Relaxed surfaces of GdMgBi11Sr11Cu12S36 (Pm)

Miller indices refer to the conventional cell with roughly a = 10.5 Å, b = 11.9 Å, c = 12.9 Å, beta = 90.0°. A slab's termination, or an adsorbate's site, needn't be the most stable one. Unless it was free, the lattice is the bulk crystal's, which may come from another functional.

A (011) slab (22 Bi, 24 Cu, 2 Gd, 2 Mg, 72 S and 22 Sr atoms, net moment 14 μB), relaxed in r2SCAN with the first 70 atoms held:
144
Lattice="10.5403 0 0 -0.0446 17.5274 0 0 0 32.3676" pbc="T T F"
S 9.565 6.454 11.945
S 6.37 15.237 11.928
S 10.109 15.119 12.037
S 5.79 6.27 12.116
Sr 8.331 0.039 12.445
S 7.848 2.998 12.431
S 8.018 11.77 12.439
Sr 7.467 8.78 12.535
Cu 7.767 5.327 12.989
Cu 8.131 14.106 12.976
Cu 2.515 4.77 13.505
Cu 2.826 13.576 13.466
Sr 2.354 1.353 13.949
S 2.736 15.927 13.883
Sr 3.039 10.085 14.025
S 2.564 7.109 14.063
S 0.547 3.804 14.4
S 4.768 12.585 14.384
S 1.077 12.43 14.527
Bi 5.486 15.323 14.543
S 4.264 3.634 14.557
Bi 10.387 6.548 14.561
S 6.374 0.423 14.828
S 9.515 9.176 14.816
Bi 0.222 15.049 14.803
Bi 5.099 6.306 14.921
S 10.084 0.265 14.983
S 5.758 8.996 15.114
S 8.018 14.462 15.345
Sr 8.331 2.735 15.39
S 7.848 5.706 15.355
Sr 7.498 11.46 15.426
Cu 7.779 8.062 15.93
Cu 8.092 16.808 15.887
Cu 2.477 7.518 16.438
Cu 2.831 16.279 16.455
S 2.794 1.076 16.927
Sr 2.354 4.066 16.879
S 2.563 9.82 16.945
Sr 3.039 12.752 16.905
S 4.763 15.262 17.292
S 0.611 6.506 17.45
S 1.088 15.107 17.432
Bi 5.537 0.497 17.463
Bi 10.359 9.268 17.456
S 4.242 6.502 17.579
Bi 0.24 0.216 17.723
S 6.374 3.119 17.739
Mg 5.1 8.991 17.713
S 9.515 11.893 17.75
S 10.084 2.952 17.885
S 5.758 11.582 17.907
Sr 8.331 5.465 18.304
S 7.701 8.402 18.258
Sr 7.467 14.138 18.319
S 8.014 17.135 18.286
Cu 8.137 1.975 18.796
Cu 7.779 10.698 18.775
Cu 2.875 1.368 19.28
Cu 2.477 10.149 19.279
Gd 2.331 6.814 19.729
S 2.78 3.906 19.828
Sr 3.041 15.47 19.829
S 2.564 12.486 19.868
S 4.807 0.456 20.23
S 4.242 8.933 20.205
S 0.611 9.063 20.211
S 1.132 0.305 20.374
Bi 5.531 3.202 20.38
Bi 10.387 11.946 20.389
S 2.988 10.611 7.904
S 2.389 1.92 7.971
Cu 2.93 8.351 8.134
Cu 2.503 17.275 8.246
Sr 3.13 4.693 8.286
Sr 2.421 13.553 8.294
S 4.868 7.135 8.453
S 1.212 6.995 8.644
S 0.634 15.923 8.685
Bi 10.415 1.124 8.787
Bi 5.607 9.806 8.784
S 4.156 15.95 8.928
S 9.523 3.857 9.008
Bi 0.303 9.427 8.966
S 6.384 12.589 8.992
S 5.687 3.309 9.135
S 10.153 12.414 9.099
Mg 5.249 0.637 9.394
Cu 7.82 2.442 9.36
Cu 8.188 11.248 9.432
S 7.691 0.187 9.474
Sr 8.403 14.822 9.495
Sr 7.361 5.89 9.558
S 8.156 8.951 9.57
Cu 2.85 10.434 10.156
Cu 2.477 1.951 10.292
Gd 2.279 16.148 11.023
S 2.582 4.321 11.13
Sr 3.078 7.242 11.104
S 2.72 13.354 11.127
S 0.515 0.985 11.338
S 4.829 9.838 11.298
S 1.121 9.683 11.443
S 4.127 0.877 11.582
Bi 10.281 3.876 11.597
Bi 5.614 12.672 11.569
Bi 5.109 3.466 11.834
Bi 0.204 12.412 11.75
Bi 4.982 11.495 20.633
Bi 0.386 2.871 20.7
S 6.423 5.874 20.798
S 9.535 14.59 20.776
S 10.218 5.73 20.926
S 5.75 14.4 20.95
S 8.068 2.402 21.142
Sr 8.362 8.226 21.164
S 7.847 11.153 21.15
Sr 7.488 16.96 21.213
Cu 8.15 4.692 21.861
Cu 7.763 13.458 21.892
S 2.888 6.532 22.505
Cu 2.914 4.239 22.676
Sr 2.221 9.503 22.734
Sr 3.191 0.722 22.795
S 2.454 15.27 22.778
Cu 2.488 12.988 22.859
S 4.896 3.142 23.093
S 0.483 11.875 23.096
S 1.146 2.921 23.265
Bi 5.618 6.057 23.259
S 4.258 11.638 23.292
Bi 10.302 14.801 23.28
Bi 0.327 5.701 23.451
Bi 5.061 14.363 23.473
S 6.468 8.513 23.626
S 9.419 17.256 23.616
S 10.15 8.335 23.844
S 5.755 17.086 23.837
Sr 7.527 2.01 23.976
Sr 8.392 10.784 23.983
Cu 8.194 7.171 24.13
S 8.241 4.909 24.193
S 7.706 13.654 24.239
Cu 7.692 15.915 24.157

A (011) slab (22 Bi, 24 Cu, 2 Gd, 2 Mg, 72 S and 22 Sr atoms, net moment 14 μB), relaxed in r2SCAN with the first 72 atoms held:
144
Lattice="10.5403 0 0 -0.0446 17.5274 0 0 0 32.3936" pbc="T T F"
S 9.515 1.083 11.976
Bi 0.222 6.956 11.962
S 6.329 9.857 11.987
S 10.039 9.699 12.142
Bi 5.054 15.74 12.081
S 5.758 0.903 12.273
S 8.018 6.369 12.505
Sr 8.286 12.17 12.549
S 7.803 15.14 12.514
Sr 7.498 3.367 12.586
Cu 8.092 8.715 13.047
Cu 7.734 17.497 13.089
Cu 2.831 8.187 13.614
Cu 2.432 16.953 13.597
Sr 2.31 13.501 14.038
S 2.563 1.727 14.104
Sr 3.039 4.659 14.064
S 2.749 10.511 14.086
S 4.763 7.169 14.451
Bi 10.359 1.176 14.615
S 1.088 7.014 14.591
Bi 5.492 9.931 14.622
S 0.567 15.94 14.609
S 4.198 15.936 14.738
Mg 5.1 0.898 14.872
S 9.515 3.8 14.909
Bi 0.196 9.651 14.882
S 6.329 12.553 14.898
S 10.039 12.387 15.044
S 5.758 3.49 15.066
S 7.701 0.309 15.418
S 8.014 9.042 15.446
Sr 7.467 6.045 15.479
Sr 8.287 14.9 15.463
Cu 7.779 2.605 15.934
Cu 8.092 11.409 15.956
Cu 2.477 2.056 16.438
Cu 2.831 10.803 16.439
Gd 2.287 16.249 16.888
S 2.564 4.394 17.027
Sr 3.041 7.377 16.988
S 2.736 13.34 16.988
S 4.242 0.841 17.364
S 0.611 0.97 17.37
S 4.763 9.891 17.389
Bi 10.387 3.854 17.549
S 1.088 9.739 17.533
Bi 5.486 12.636 17.539
Bi 5.099 3.476 17.763
S 9.565 6.454 17.843
Bi 0.222 12.356 17.792
S 6.37 15.237 17.825
S 10.109 15.119 17.934
S 5.79 6.27 18.013
Sr 8.331 0.039 18.342
S 7.848 2.998 18.328
S 8.018 11.77 18.337
Sr 7.467 8.78 18.432
Cu 7.767 5.327 18.886
Cu 8.131 14.106 18.873
Cu 2.515 4.77 19.402
Cu 2.826 13.576 19.363
Sr 2.354 1.353 19.846
S 2.736 15.927 19.78
Sr 3.039 10.085 19.922
S 2.564 7.109 19.96
S 0.547 3.804 20.297
S 4.768 12.585 20.281
S 1.077 12.43 20.424
Bi 5.486 15.323 20.44
S 4.264 3.634 20.455
Bi 10.387 6.548 20.458
S 2.89 5.432 8.062
S 2.464 13.906 8.098
Cu 2.969 3.121 8.207
Cu 2.369 11.632 8.174
Sr 3.075 16.854 8.382
S 4.844 1.82 8.511
S 0.49 10.393 8.497
Gd 2.161 8.128 8.588
S 1.271 1.692 8.662
S 4.029 10.204 8.687
Bi 5.648 4.462 8.846
Bi 10.202 13.197 8.885
Bi 0.342 4.108 9.022
S 6.436 7.218 9.076
Bi 4.874 12.892 9.073
S 9.499 15.985 9.114
S 10.2 7.041 9.186
S 5.686 15.67 9.281
Cu 7.731 14.621 9.536
S 8.148 3.601 9.604
Cu 8.207 5.887 9.553
Sr 8.404 9.39 9.599
S 7.735 12.343 9.56
Sr 7.383 0.6 9.691
Cu 2.864 5.434 10.393
Cu 2.465 14.157 10.462
Sr 3.078 1.898 11.193
S 2.724 7.751 11.161
Sr 2.22 10.708 11.194
S 2.529 16.46 11.206
S 4.835 4.458 11.315
S 0.454 13.194 11.341
S 1.103 4.283 11.5
S 4.207 12.973 11.57
Bi 5.654 7.281 11.669
Bi 10.22 16.056 11.705
S 6.394 0.48 20.812
S 9.535 9.241 20.834
Bi 5.011 6.339 20.913
S 5.769 9.035 20.885
Bi 0.351 15.009 20.872
S 10.14 0.308 21.062
S 7.85 5.769 21.204
S 8.02 14.525 21.206
Sr 8.348 2.842 21.302
Sr 7.468 11.533 21.312
Cu 7.767 8.237 21.986
Cu 8.091 16.85 21.954
S 2.86 1.134 22.831
Sr 2.301 4.19 22.85
S 2.59 9.885 22.92
Sr 3.2 12.79 22.93
Cu 2.359 7.653 23.043
Cu 2.857 16.391 22.96
S 4.843 15.265 23.13
S 0.441 6.469 23.188
Mg 5.106 9.122 23.345
Bi 10.348 9.464 23.328
Bi 5.703 0.609 23.353
S 4.276 6.471 23.42
S 1.135 14.991 23.357
Bi 0.36 0.431 23.562
S 6.482 3.106 23.734
S 9.421 11.897 23.687
S 10.147 2.97 23.919
S 5.767 11.576 23.869
Sr 8.286 5.506 24.059
Sr 7.404 14.076 24.062
S 7.356 8.283 24.249
Cu 7.796 10.46 24.2
Cu 8.226 1.771 24.254
S 8.083 17.023 24.297

A (101) slab (22 Bi, 24 Cu, 2 Gd, 2 Mg, 72 S and 22 Sr atoms, net moment 14 μB), relaxed in r2SCAN with the first 78 atoms held:
144
Lattice="11.9099 0 0 0 16.5989 0 0 0 32.4811" pbc="T T F"
Cu 3.972 7.011 12.036
Cu 7.937 7.011 12.036
Cu 0 6.989 12.069
Cu 1.936 16.131 12.233
Cu 9.974 16.131 12.233
Cu 5.955 16.125 12.277
S 0 4.668 12.728
S 3.977 4.744 12.7
S 7.933 4.744 12.7
S 1.98 8.106 12.835
S 9.929 8.106 12.835
S 5.955 8.137 12.855
S 1.903 12.52 13.52
S 5.955 12.47 13.522
S 10.007 12.52 13.52
Sr 3.942 10.204 13.836
Sr 7.968 10.204 13.836
Gd 0 1.756 13.86
Sr 3.958 1.804 13.928
Sr 7.952 1.804 13.928
Sr 0 10.183 13.859
Mg 0 14.306 14.129
Bi 3.872 14.364 14.175
Bi 8.037 14.364 14.175
Bi 5.955 5.773 14.44
Bi 1.982 5.751 14.455
Bi 9.928 5.751 14.455
S 1.789 16.193 14.562
S 5.955 16.219 14.611
S 10.121 16.193 14.562
S 1.903 3.178 15.6
S 10.007 3.178 15.6
S 5.955 3.25 15.677
Cu 1.939 12.202 15.869
Cu 5.955 12.215 15.866
Cu 9.971 12.202 15.869
S 0 6.553 16.214
S 3.95 6.554 16.228
S 7.96 6.554 16.228
S 1.999 9.885 16.22
S 9.91 9.885 16.22
S 5.955 9.889 16.287
Cu 0 4.237 16.581
Cu 4.03 4.272 16.615
Cu 7.88 4.272 16.615
S 0 13.284 16.652
S 3.962 13.195 16.769
S 7.948 13.195 16.769
S 0 0.243 17.896
S 3.971 0.253 17.851
S 7.939 0.253 17.851
Bi 0 10.688 17.964
Bi 3.972 10.693 18.004
Bi 7.938 10.693 18.004
Bi 1.977 2.13 18.295
Bi 5.955 2.128 18.301
Bi 9.933 2.13 18.295
Sr 1.962 14.578 18.522
Sr 5.955 14.596 18.536
Sr 9.948 14.578 18.522
Sr 1.963 6.382 18.606
Sr 5.955 6.375 18.603
Sr 9.947 6.382 18.606
S 0 4.056 18.94
S 3.953 4.069 18.943
S 7.957 4.069 18.943
S 0 8.37 19.615
S 3.957 8.393 19.635
S 7.953 8.393 19.635
S 5.955 11.725 19.751
S 1.882 11.754 19.858
S 10.028 11.754 19.858
Cu 0 0.324 20.235
Cu 3.972 0.346 20.202
Cu 7.937 0.346 20.202
Cu 1.936 9.466 20.398
Cu 5.955 9.46 20.442
Cu 9.974 9.466 20.398
Cu 1.968 2.129 8.049
Cu 9.942 2.129 8.049
Cu 5.955 2.151 8.064
S 2 16.439 8.056
S 9.91 16.439 8.056
S 5.955 16.454 8.115
S 0 3.222 8.443
S 3.961 3.225 8.442
S 7.949 3.225 8.442
Bi 0 0.664 9.654
Bi 3.971 0.747 9.684
Bi 7.939 0.747 9.684
S 0 6.887 9.737
S 3.979 6.906 9.703
S 7.931 6.906 9.703
Bi 1.986 8.771 10.245
Bi 9.924 8.771 10.245
Sr 1.973 4.473 10.323
Sr 5.955 4.481 10.325
Sr 9.937 4.473 10.323
Bi 5.955 8.767 10.251
S 0 10.751 10.655
S 3.962 10.774 10.669
S 7.948 10.774 10.669
Sr 1.965 13.019 10.702
Sr 5.955 13.013 10.709
Sr 9.945 13.019 10.702
S 0 14.951 11.489
S 3.957 14.999 11.477
S 7.953 14.999 11.477
S 5.955 1.77 11.666
S 1.869 1.802 11.788
S 10.04 1.802 11.788
S 0 14.612 20.809
S 3.977 14.704 20.79
S 7.933 14.704 20.79
S 1.979 1.52 21.021
S 5.955 1.543 21.025
S 9.931 1.52 21.021
Sr 0 3.576 21.771
Sr 3.956 3.602 21.756
Sr 7.954 3.602 21.756
S 5.955 5.767 21.79
S 1.892 5.831 21.855
S 10.017 5.831 21.855
Mg 0 7.712 22.056
Sr 3.979 11.881 22.084
Sr 7.931 11.881 22.084
Gd 0 11.973 22.057
Bi 3.841 7.765 22.253
Bi 8.069 7.765 22.253
S 1.778 9.495 22.723
S 10.132 9.495 22.723
S 5.955 9.582 22.758
Bi 2 15.717 22.798
Bi 5.955 15.65 22.786
Bi 9.91 15.717 22.798
S 1.922 13.084 23.823
S 9.988 13.084 23.823
S 5.955 13.164 23.951
Cu 0 14.181 24.317
Cu 3.924 14.169 24.363
Cu 7.986 14.169 24.363
S 0 16.439 24.474
S 3.945 16.43 24.474
S 7.964 16.43 24.474

A (11-1) slab (22 Bi, 24 Cu, 2 Gd, 2 Mg, 72 S and 22 Sr atoms, net moment 14 μB), relaxed in r2SCAN with the first 79 atoms held:
144
Lattice="15.9042 0 0 -7.015 15.1061 0 0 0 31.7334" pbc="T T F"
S 4.767 15.012 12.057
S 5.24 7.561 12.192
Bi 2.64 13.209 12.3
S -0.197 7.434 12.384
S 0.622 11.156 12.552
Bi -2.156 5.403 12.734
S -4.809 10.991 12.851
S 11.682 3.604 13.081
S 6.272 3.834 13.071
Cu -0.688 13.027 13.138
Sr -1.997 9.79 13.303
Sr 1.433 2.278 13.408
Cu 10.516 5.608 13.394
S 7.22 12.535 13.5
S 2.637 5.041 13.646
Bi -3.909 13.513 13.599
S 0.751 14.883 13.616
Bi 7.288 6.421 13.666
S 12.073 7.401 13.732
Sr 5.435 10.185 13.839
Cu 8.727 14.319 13.831
Sr 8.943 2.519 13.908
S 14.462 1.15 14.076
Cu 4.025 6.921 14.058
S 4.126 0.993 14.165
S 8.205 8.922 14.419
Mg 5.539 14.494 14.524
S 2.802 8.826 14.643
S 3.678 12.584 14.798
Bi 0.819 6.791 14.981
S -1.88 12.426 15.09
S -1.221 4.952 15.306
S 9.205 5.209 15.38
Cu 2.311 14.42 15.416
Cu -2.388 6.971 15.613
Sr 1.018 11.189 15.574
Sr 4.424 3.667 15.661
S -5.722 13.937 15.717
S 10.83 1.093 15.76
Bi -0.939 14.892 15.836
Bi 10.255 7.799 15.902
S 5.681 6.356 15.978
S -0.852 8.813 15.953
Cu 2.822 0.645 16.111
Sr 11.882 3.883 16.122
Sr 8.374 11.55 16.053
S 1.663 2.65 16.413
Cu 7.046 8.28 16.354
S 7.134 2.511 16.457
S -4.748 10.308 16.649
Bi 15.454 0.796 16.669
S 5.759 10.192 16.883
S 6.528 13.908 16.945
Bi 3.802 8.17 17.222
S 1.115 13.743 17.314
S 1.75 6.331 17.545
Cu 12.231 0.663 17.604
S 12.229 6.6 17.559
Cu 0.581 8.35 17.85
Sr 3.949 12.571 17.818
Gd 7.403 4.967 17.921
S 4.286 0.221 17.971
Bi 9.068 1.132 18.075
S 13.7 2.533 18.087
S 8.531 7.679 18.126
Bi -2.656 9.177 18.123
S 2.122 10.165 18.217
Sr -4.541 12.933 18.31
Cu 5.857 2.008 18.366
Sr -1.032 5.292 18.363
S 9.952 3.82 18.58
Cu 10.06 9.724 18.605
S 4.797 4.047 18.776
S -1.746 11.703 18.912
Bi 2.669 2.245 19.019
S 8.722 11.575 19.103
S 0.651 0.192 19.271
Bi 6.763 9.545 19.453
S 11.125 0.027 19.57
S -0.701 5.062 7.671
Bi 0.987 3.856 9.074
Cu 13.603 4.352 9.071
S 1.344 9.721 9.06
Sr 4.22 14.931 9.251
S 12.745 2.291 9.371
Sr -0.661 7.468 9.404
S 1.769 13.541 9.598
Cu 2.655 11.459 9.719
S 7.082 13.846 9.667
S 2.135 6.03 9.825
Bi -0.266 11.513 10.044
S 12.717 6.115 10.239
S -2.417 9.794 10.242
Bi 10.839 3.844 10.582
S 8.753 2.192 10.793
S 3.352 2.445 10.864
Sr 11.026 8.343 11.231
S 4.332 11.276 11.24
Gd 14.206 0.973 11.338
Cu -3.34 11.611 11.263
Bi 8.734 12.523 11.312
S -0.316 3.521 11.404
S -2.203 13.538 11.385
Cu 7.974 4.174 11.494
Bi 4.2 4.749 11.465
Cu 5.911 13.002 11.49
S 9.076 6.139 11.559
Sr 2.56 8.784 11.588
Sr 5.89 1.125 11.668
S -6.082 14.788 11.755
Cu 1.18 5.618 11.897
S 4.889 7.559 19.686
Cu -0.711 1.994 19.844
S -0.658 7.96 19.828
Cu 8.465 3.16 20.144
Sr 10.452 6.429 20.069
Sr 6.836 13.924 20.054
S 7.179 1.395 20.275
Bi 12.182 2.797 20.31
S 0.67 3.887 20.344
S 11.517 9.121 20.324
Cu -3.258 11.051 20.415
S 5.041 11.47 20.45
Bi 0.689 10.033 20.472
Sr -1.671 14.258 20.473
Sr 2.433 6.246 20.585
Cu 3.992 9.471 20.683
S 7.646 5.152 20.779
S 12.986 5.111 20.894
Mg 5.513 3.402 21.07
S 3.755 1.485 21.424
S -4.129 12.901 21.428
Bi 9.635 11.223 21.619
S 14.085 1.503 21.878
S 2.283 8.822 22.002
Cu 6.695 11.326 21.978
S 7.612 9.232 22.093
Sr 1.204 0.097 22.216
Sr 6.014 6.892 22.326
S 4.145 4.857 22.555
S 8.046 13.023 22.617
Bi -0.556 3.629 22.688
Cu 2.807 3.122 22.837
S 1.119 2.375 24.044

A (111) slab (22 Bi, 24 Cu, 2 Gd, 2 Mg, 72 S and 22 Sr atoms, net moment 14 μB), relaxed in r2SCAN with the first 84 atoms held:
144
Lattice="15.9042 0 0 6.9559 15.0711 0 0 0 31.8098" pbc="T T F"
Cu 10.486 10.198 11.911
S 14.024 0.818 12.023
S 3.678 1.15 12.032
S 14.654 8.197 12.191
Bi 11.995 2.64 12.317
S 9.175 8.247 12.455
S 9.923 4.765 12.664
Bi 7.258 10.324 12.759
S 4.767 4.693 12.956
Cu 8.727 2.797 13.141
S 15.678 11.926 13.081
S 21.115 12.154 13.108
Gd 7.374 5.872 13.389
Cu 19.9 10.201 13.382
Sr 10.905 13.523 13.388
S 16.655 3.245 13.547
Mg 5.539 2.259 13.611
S 10.182 0.944 13.654
S 5.651 8.233 13.747
Bi 16.694 9.319 13.684
S 12.044 10.709 13.663
Cu 2.311 1.431 13.949
Sr 14.842 5.625 13.878
Sr 18.319 13.248 13.933
Cu 13.487 8.837 14.131
S 8.071 14.502 14.204
S 13.484 14.906 14.184
S 17.625 6.825 14.435
Bi 14.965 1.269 14.56
S 12.2 6.934 14.681
S 13.016 3.306 14.88
S 7.447 3.457 14.979
Bi 10.226 8.954 15
S 18.677 10.542 15.346
S 8.175 10.785 15.33
Cu 11.711 1.413 15.45
Cu 7.016 8.769 15.633
Sr 13.878 12.173 15.598
S 3.815 1.929 15.691
Sr 10.323 4.563 15.683
Bi 8.439 0.984 15.838
S 8.501 6.917 15.9
Bi 3.773 7.945 15.928
S 15.023 9.368 15.927
S 20.131 14.633 15.914
Cu 5.216 0.09 16.142
Sr 17.832 4.225 16.124
Sr 21.31 11.874 16.193
Cu 16.456 7.467 16.373
S 11.066 13.12 16.465
S 16.497 13.461 16.477
S 4.667 5.454 16.717
Bi 9.009 14.954 16.774
S 15.162 5.567 16.917
Bi 13.219 7.598 17.234
S 16.023 1.949 17.271
S 10.552 2.051 17.375
S 5.729 9.163 17.578
S 11.126 9.424 17.575
Cu 14.746 0.019 17.686
Sr 13.313 3.182 17.941
Cu 10.031 7.416 17.94
Sr 16.892 10.782 17.874
S 6.685 0.506 18.028
S 7.19 13.24 18.135
Bi 6.733 6.578 18.164
S 17.996 7.962 18.158
Bi 18.514 14.615 18.193
Sr 4.867 2.869 18.343
S 11.526 5.6 18.254
Sr 8.345 10.518 18.413
Cu 15.186 13.785 18.41
Cu 3.501 6.082 18.646
S 13.995 11.773 18.758
S 19.552 12.105 18.766
S 7.668 4.08 18.926
Bi 11.965 13.595 19.052
S 2.19 4.131 19.189
S 2.937 0.649 19.399
Bi 16.177 6.208 19.494
S 13.686 0.577 19.69
S 8.693 7.81 19.816
S 14.129 8.038 19.843
Cu 8.697 13.752 19.876
S 8.672 10.709 7.734
S 10.7 6.044 9.103
Cu 6.996 11.444 9.069
Bi 10.429 11.83 9.105
Sr 13.868 1.131 9.187
S 21.958 13.491 9.191
Sr 8.747 8.316 9.461
S 11.239 2.24 9.67
S 16.636 2.189 9.762
Cu 12.037 4.363 9.765
S 11.565 9.645 9.88
Bi 9.119 4.215 10.162
S 6.207 9.634 10.268
S 7.057 6.039 10.543
Bi 20.234 11.995 10.566
S 12.754 13.285 10.884
S 18.094 13.528 10.864
Cu 6.185 4.097 11.318
S 13.717 4.557 11.288
Sr 4.497 7.384 11.3
Sr 7.776 14.714 11.267
S 7.235 2.183 11.423
Bi 2.466 3.282 11.445
S 9.155 12.098 11.437
Cu 15.328 2.878 11.54
Bi 13.612 10.98 11.491
Cu 17.389 11.52 11.526
Sr 11.945 7.03 11.614
S 18.472 9.56 11.6
Sr 15.262 14.634 11.704
Gd 16.256 1.806 20.149
Sr 19.995 9.448 20.135
Mg 21.563 13.152 20.118
S 16.668 14.403 20.232
Cu 17.852 12.489 20.285
Bi 9.992 5.652 20.445
S 4.995 6.621 20.38
S 10.077 11.884 20.357
Sr 7.778 1.527 20.49
S 14.497 4.115 20.461
Cu 6.164 4.708 20.465
Sr 11.544 9.271 20.622
Cu 13.321 6.064 20.743
S 6.411 10.946 20.864
S 17.087 10.516 21.034
Bi 14.848 12.236 21.254
S 5.296 2.868 21.494
S 13.02 14.358 21.513
Bi 3.192 4.556 21.626
S 7.31 14.434 21.69
Cu 16.088 4.417 21.99
S 11.605 6.699 22.081
S 16.99 6.472 22.17
Sr 3.519 0.55 22.345
Sr 15.298 8.72 22.401
S 1.505 2.686 22.522
Bi 8.48 12.239 22.488
S 13.211 10.667 22.651
Cu 12.105 12.606 22.785
S 10.335 13.277 23.972
